Relaxed structures: P63mc CdS(10-10) on I41/amd ScVO4(100)

3 cells of CdS(10-10) on 2 of ScVO4(100), with [0001] along [010]; the film is strained by +0.2% and −1.7% in the plane and +0.9% along its normal. The learned potential PET-MAD placed the film on the substrate, for up to three pairs of terminations. DFT then relaxed up to 6 Å on each side of the interface, with the rest of the substrate held and the rest of the film rigid, and the same atoms of each slab alone.

The interface (36 Cd, 96 O, 36 S, 24 Sc and 24 V atoms), relaxed in r2SCAN+rVV10:
216
Lattice="0 6.7749 0 -12.2351 0 0 0 0 56" pbc="T T F"
O -7.336 3.384 7.508
O -1.219 3.384 7.508
O -6.421 6.774 7.511
O -0.304 6.774 7.511
O -8.764 1.291 8.611
O -2.646 1.291 8.611
O -11.113 2.09 8.608
O -4.995 2.09 8.608
O -11.112 4.68 8.605
O -4.995 4.68 8.605
O -8.762 5.478 8.607
O -2.645 5.478 8.607
V -6.136 3.385 8.655
V -0.019 3.385 8.655
V -7.621 6.772 8.659
V -1.504 6.772 8.659
Sc -9.107 3.385 8.831
Sc -2.989 3.385 8.831
Sc -10.767 6.772 8.828
Sc -4.65 6.772 8.828
O -7.188 3.386 10.039
O -1.071 3.386 10.039
O -6.57 6.769 10.041
O -0.453 6.769 10.041
O -9.597 3.387 10.826
O -3.48 3.387 10.826
O -10.282 6.771 10.827
O -4.165 6.771 10.827
V -9.175 0 12.129
V -3.058 0 12.129
O -8.088 1.305 12.128
O -1.97 1.305 12.128
O -11.791 2.082 12.129
O -5.674 2.082 12.129
V -10.704 3.386 12.129
Sc -7.624 3.388 12.102
V -4.587 3.386 12.129
Sc -1.507 3.388 12.102
O -11.794 4.69 12.13
O -5.677 4.69 12.13
O -8.088 5.47 12.132
O -1.971 5.47 12.132
Sc -6.133 6.774 12.104
Sc -0.016 6.774 12.104
O -10.269 0 13.426
O -4.152 0 13.426
O -9.613 3.387 13.426
O -3.495 3.387 13.426
O -6.554 0 14.196
O -0.436 0 14.196
O -7.21 3.387 14.196
O -1.093 3.387 14.196
Sc -10.706 0 15.505
V -7.647 0 15.505
Sc -4.588 0 15.505
V -1.529 0 15.505
O -8.74 1.309 15.505
O -2.622 1.309 15.505
O -11.142 2.079 15.505
O -5.025 2.079 15.505
Sc -9.176 3.387 15.505
V -6.118 3.387 15.505
Sc -3.059 3.387 15.505
V 0 3.387 15.505
O -11.142 4.696 15.505
O -5.025 4.696 15.505
O -8.74 5.466 15.505
O -2.622 5.466 15.505
O -6.554 0 16.813
O -0.436 0 16.813
O -7.21 3.387 16.813
O -1.093 3.387 16.813
O -10.269 0 17.584
O -4.152 0 17.584
O -9.613 3.387 17.584
O -3.495 3.387 17.584
V -9.176 0 18.892
Sc -6.118 0 18.892
V -3.059 0 18.892
Sc 0 0 18.892
O -8.083 1.309 18.892
O -1.966 1.309 18.892
O -11.799 2.079 18.892
O -5.681 2.079 18.892
V -10.706 3.387 18.892
Sc -7.647 3.387 18.892
V -4.588 3.387 18.892
Sc -1.529 3.387 18.892
O -11.799 4.696 18.892
O -5.681 4.696 18.892
O -8.083 5.466 18.892
O -1.966 5.466 18.892
O -10.269 0 20.201
O -4.152 0 20.201
O -9.613 3.387 20.201
O -3.495 3.387 20.201
O -6.554 0 20.971
O -0.436 0 20.971
O -7.21 3.387 20.971
O -1.093 3.387 20.971
O -8.789 5.531 22.245
Sc -10.702 0.036 22.302
V -7.638 0.022 22.28
O -2.67 1.246 22.251
O -8.662 1.375 22.29
O -5.117 2.034 22.301
O -11.107 2.139 22.274
Sc -3.092 3.338 22.291
Sc -9.224 3.443 22.303
V -6.146 3.384 22.279
V -0.031 3.394 22.287
O -4.989 4.639 22.25
O -11.231 4.741 22.298
O -2.531 5.4 22.283
Sc -4.579 6.742 22.273
V -1.51 6.758 22.294
O -1.186 3.271 23.548
O -7.315 3.521 23.53
O -0.41 0.088 23.601
O -6.508 6.686 23.564
O -10.194 0.216 24.33
O -4.064 6.488 24.289
O -3.634 3.092 24.376
O -9.774 3.731 24.408
O -8.094 1.698 25.494
Sc -1.792 3.054 25.529
Sc -7.9 3.728 25.507
O -1.875 5.092 25.596
Sc -5.861 6.396 25.55
V -2.957 6.376 25.635
Sc -12.019 0.369 25.691
V -9.086 0.365 25.665
O -1.885 0.995 25.812
O -12 2.513 25.837
V -4.645 3.035 25.781
O -5.89 4.269 25.816
O -7.926 5.8 25.807
O -5.451 1.586 25.928
V -10.727 3.732 25.855
O -11.529 5.167 26.053
O -10.26 0.615 26.81
O -4.121 6.093 26.771
O -3.44 3.179 26.946
O -9.454 3.622 26.975
S -0.273 0.725 28.709
S -8.238 0.756 28.889
S -4.337 0.866 29.123
Cd -8.497 3.147 29.254
Cd -4.255 3.266 29.35
Cd -0.212 3.03 29.487
Cd -10.385 0.088 29.969
S -6.405 4.313 30.101
Cd -2.251 0.108 30.162
S -10.465 4.296 30.245
S -2.19 4.325 30.228
Cd -6.336 0.102 30.333
S -10.427 0.881 32.468
Cd -6.345 3.523 32.534
S -2.243 0.932 32.578
Cd -2.266 3.457 32.634
S -6.346 0.993 32.679
Cd -10.414 3.407 32.654
Cd -8.38 0.099 33.808
Cd -4.301 0.099 33.808
Cd -0.223 0.099 33.808
S -8.38 4.339 33.807
S -4.302 4.339 33.807
S -0.223 4.339 33.807
S -8.38 0.951 36.195
S -4.301 0.951 36.195
S -0.223 0.951 36.195
Cd -8.38 3.486 36.195
Cd -4.301 3.486 36.195
Cd -0.223 3.486 36.195
Cd -10.419 0.099 37.435
Cd -6.34 0.099 37.435
Cd -2.262 0.099 37.435
S -10.419 4.339 37.434
S -6.341 4.339 37.434
S -2.262 4.339 37.434
S -10.419 0.951 39.822
S -6.34 0.951 39.822
S -2.262 0.951 39.822
Cd -10.419 3.486 39.822
Cd -6.341 3.486 39.822
Cd -2.262 3.486 39.822
Cd -8.38 0.099 41.062
Cd -4.301 0.099 41.062
Cd -0.223 0.099 41.062
S -8.38 4.339 41.061
S -4.302 4.339 41.061
S -0.223 4.339 41.061
S -8.38 0.951 43.449
S -4.301 0.951 43.449
S -0.223 0.951 43.449
Cd -8.38 3.486 43.449
Cd -4.301 3.486 43.449
Cd -0.223 3.486 43.449
Cd -10.419 0.042 44.609
Cd -6.34 0.042 44.609
Cd -2.262 0.042 44.609
S -10.419 4.285 44.726
S -6.341 4.285 44.726
S -2.262 4.285 44.726
S -10.417 0.877 47.018
S -6.339 0.877 47.018
S -2.26 0.877 47.018
Cd -10.419 3.46 47.185
Cd -6.341 3.46 47.185
Cd -2.262 3.46 47.185
Cd -8.377 6.393 47.692
Cd -4.298 6.393 47.692
Cd -0.22 6.393 47.692
S -8.38 4.121 48.47
S -4.302 4.121 48.47
S -0.224 4.121 48.47

The strained slab of P63mc CdS(10-10) alone (36 Cd and 36 S atoms), relaxed in r2SCAN+rVV10:
72
Lattice="0 6.7749 0 -12.2351 0 0 0 0 33.6" pbc="T T F"
S -8.398 0.715 6.958
S -4.319 0.715 6.958
S -0.241 0.715 6.958
Cd -8.394 2.986 7.737
Cd -4.316 2.986 7.737
Cd -0.237 2.986 7.737
Cd -10.436 0.048 8.241
Cd -6.358 0.048 8.241
Cd -2.28 0.048 8.241
S -10.434 4.24 8.409
S -6.356 4.24 8.409
S -2.278 4.24 8.409
S -10.436 0.87 10.707
S -6.358 0.87 10.707
S -2.279 0.87 10.707
Cd -10.436 3.401 10.817
Cd -6.358 3.401 10.817
Cd -2.279 3.401 10.817
Cd -8.397 0.071 11.979
Cd -4.319 0.071 11.979
Cd -0.24 0.071 11.979
S -8.397 4.311 11.979
S -4.319 4.311 11.979
S -0.24 4.311 11.979
S -8.397 0.924 14.366
S -4.319 0.924 14.366
S -0.24 0.924 14.366
Cd -8.397 3.459 14.366
Cd -4.319 3.459 14.366
Cd -0.24 3.459 14.366
Cd -10.436 0.071 15.606
Cd -6.358 0.071 15.606
Cd -2.279 0.071 15.606
S -10.436 4.311 15.606
S -6.358 4.311 15.606
S -2.28 4.311 15.606
S -10.436 0.924 17.993
S -6.358 0.924 17.993
S -2.279 0.924 17.993
Cd -10.436 3.459 17.993
Cd -6.358 3.459 17.993
Cd -2.28 3.459 17.993
Cd -8.397 0.071 19.233
Cd -4.319 0.071 19.233
Cd -0.24 0.071 19.233
S -8.397 4.311 19.233
S -4.319 4.311 19.233
S -0.24 4.311 19.233
S -8.397 0.924 21.62
S -4.319 0.924 21.62
S -0.24 0.924 21.62
Cd -8.397 3.459 21.62
Cd -4.319 3.459 21.62
Cd -0.24 3.459 21.62
Cd -10.436 0.014 22.78
Cd -6.358 0.014 22.78
Cd -2.279 0.014 22.78
S -10.436 4.258 22.898
S -6.358 4.258 22.898
S -2.28 4.258 22.898
S -10.434 0.849 25.189
S -6.356 0.849 25.189
S -2.278 0.849 25.189
Cd -10.436 3.432 25.356
Cd -6.358 3.432 25.356
Cd -2.28 3.432 25.356
Cd -8.394 6.365 25.863
Cd -4.316 6.365 25.863
Cd -0.237 6.365 25.863
S -8.398 4.093 26.642
S -4.319 4.093 26.642
S -0.241 4.093 26.642
